Relaxed structures: MgSe/MgS0.75Se0.0625Te0.1875 on MgS0.75Se0.0625Te0.1875(001)

Each layer is strained to the substrate's lattice, and an alloy is one quasirandom cell.

Bulk MgSe, strained in its (001) plane (MgSe), relaxed in r2SCAN+rVV10:
{"group": "I-4m2", "cell": {"a": 4.113, "c": 6.082}, "sites": [["Mg", "2d", 0, 0.5, 0.75], ["Se", "2b", 0, 0, 0.5]]}

Bulk MgS0.75Se0.0625Te0.1875, strained in its (001) plane (16 Mg, 12 S, 1 Se and 3 Te atoms), relaxed in r2SCAN+rVV10:
32
Lattice="8.2251 0 0 0 8.2251 0 0 0 11.5929" pbc="T T T"
Mg 0.167 0.059 0.583
Mg 3.938 0.172 0.7
Mg 0.002 4 0.748
Mg 4.108 3.943 0.865
S 2.008 0.071 2.201
Te 6.204 0.061 2.19
S 2.009 4.037 2.198
S 6.208 4.044 2.191
Mg 1.887 6.167 3.477
Mg 6.336 6 3.648
Mg 2.049 2.06 3.7
Mg 6.168 2.223 3.831
S 0.027 2.091 5.111
S 4.08 2.081 5.139
Te 4.066 6.147 5.131
S 0.041 6.158 5.132
Mg 8.222 0.051 6.482
Mg 0.022 4.094 6.506
Mg 4.113 0.17 6.669
Mg 4.11 3.945 6.716
S 1.996 0.086 7.944
S 1.999 4.042 7.944
S 6.224 0.075 7.952
S 6.236 4.035 7.954
Mg 1.944 6.166 9.155
Mg 6.28 6.168 9.208
Mg 2.034 2.085 9.408
Mg 6.213 2.054 9.451
S 0.033 2.077 10.818
S 4.092 2.1 10.799
Se 0.023 6.111 10.825
Te 4.086 6.128 10.811

A superlattice of the two layers (48 Mg, 18 S, 25 Se and 5 Te atoms), relaxed in r2SCAN:
96
Lattice="8.2251 0 0 0 8.2251 0 0 0 35.6362" pbc="T T T"
Mg 0.047 4.126 0.732
Mg 0.005 8.211 0.664
Mg 4.107 0.161 0.821
Mg 4.077 3.951 0.885
Se 2.013 0.024 2.276
Se 6.211 0.023 2.258
Se 6.213 4.091 2.277
Se 2.017 4.091 2.354
Mg 2.022 2.036 3.848
Mg 6.205 2.052 3.817
Mg 2.054 6.19 3.801
Mg 6.172 6.174 3.77
Se 4.122 2.052 5.312
Se 4.122 6.174 5.305
Se 8.218 6.174 5.317
Se 8.217 2.052 5.378
Mg 4.114 4.115 6.83
Mg 4.116 8.224 6.836
Mg -0.001 4.129 6.856
Mg 8.223 8.209 6.862
Se 2.063 4.115 8.364
Se 6.162 4.116 8.364
Se 2.063 8.223 8.365
Se 6.162 8.223 8.365
Mg 2.057 2.056 9.885
Mg 6.168 2.054 9.879
Mg 2.058 6.17 9.887
Mg 6.167 6.171 9.881
Se 4.117 2.048 11.402
Se 8.22 2.049 11.404
Se 4.117 6.177 11.399
Se 8.22 6.177 11.4
Mg 4.132 4.116 12.902
Mg 8.205 4.115 12.909
Mg 4.116 8.221 12.932
Mg 8.22 8.223 12.939
Se 2.06 4.122 14.38
Se 6.163 4.122 14.454
Se 2.06 8.215 14.453
Se 6.164 8.215 14.471
Mg 2.075 2.094 15.908
Mg 2.063 6.128 15.947
Mg 6.148 2.061 15.97
Mg 6.159 6.163 16.01
Se 0.03 2.098 17.417
Se 4.08 2.109 17.491
Se 0.029 6.113 17.489
Se 4.079 6.124 17.508
Mg 0.17 0.024 18.873
Mg 3.931 0.004 18.934
Mg 0.004 4.064 19.048
Mg 4.103 4.116 19.111
Te 6.19 0.031 20.447
S 2.023 0.036 20.465
S 2.023 4.086 20.466
S 6.196 4.074 20.459
Mg 1.885 6.172 21.782
Mg 2.056 2.066 21.917
Mg 6.344 5.999 21.939
Mg 6.155 2.216 22.066
S 0.029 2.085 23.334
S 4.074 2.083 23.38
S 0.043 6.146 23.423
Te 4.074 6.154 23.411
Mg 8.223 0.054 24.729
Mg 0.025 4.066 24.769
Mg 4.112 0.185 24.925
Mg 4.103 3.938 24.962
S 1.998 0.09 26.196
S 6.225 0.085 26.197
S 2.003 4.033 26.201
S 6.229 4.026 26.2
Mg 1.957 6.164 27.399
Mg 6.276 6.17 27.431
Mg 2.031 2.082 27.665
Mg 6.196 2.054 27.702
S 4.087 2.1 29.05
S 0.024 2.083 29.052
Se 0.022 6.122 29.053
Te 4.098 6.132 29.06
Mg 0.161 0.069 30.405
Mg 3.937 0.177 30.543
Mg 0.003 4.009 30.561
Mg 4.11 3.941 30.701
S 1.999 0.079 32.022
Te 6.211 0.069 32.027
S 2.004 4.032 32.011
S 6.22 4.021 32.015
Mg 1.891 6.162 33.269
Mg 6.345 5.984 33.446
Mg 2.021 2.067 33.519
Mg 6.186 2.219 33.685
S 4.066 2.087 34.949
S 0.053 6.133 34.918
Te 4.067 6.139 34.912
S 0.037 2.09 34.991
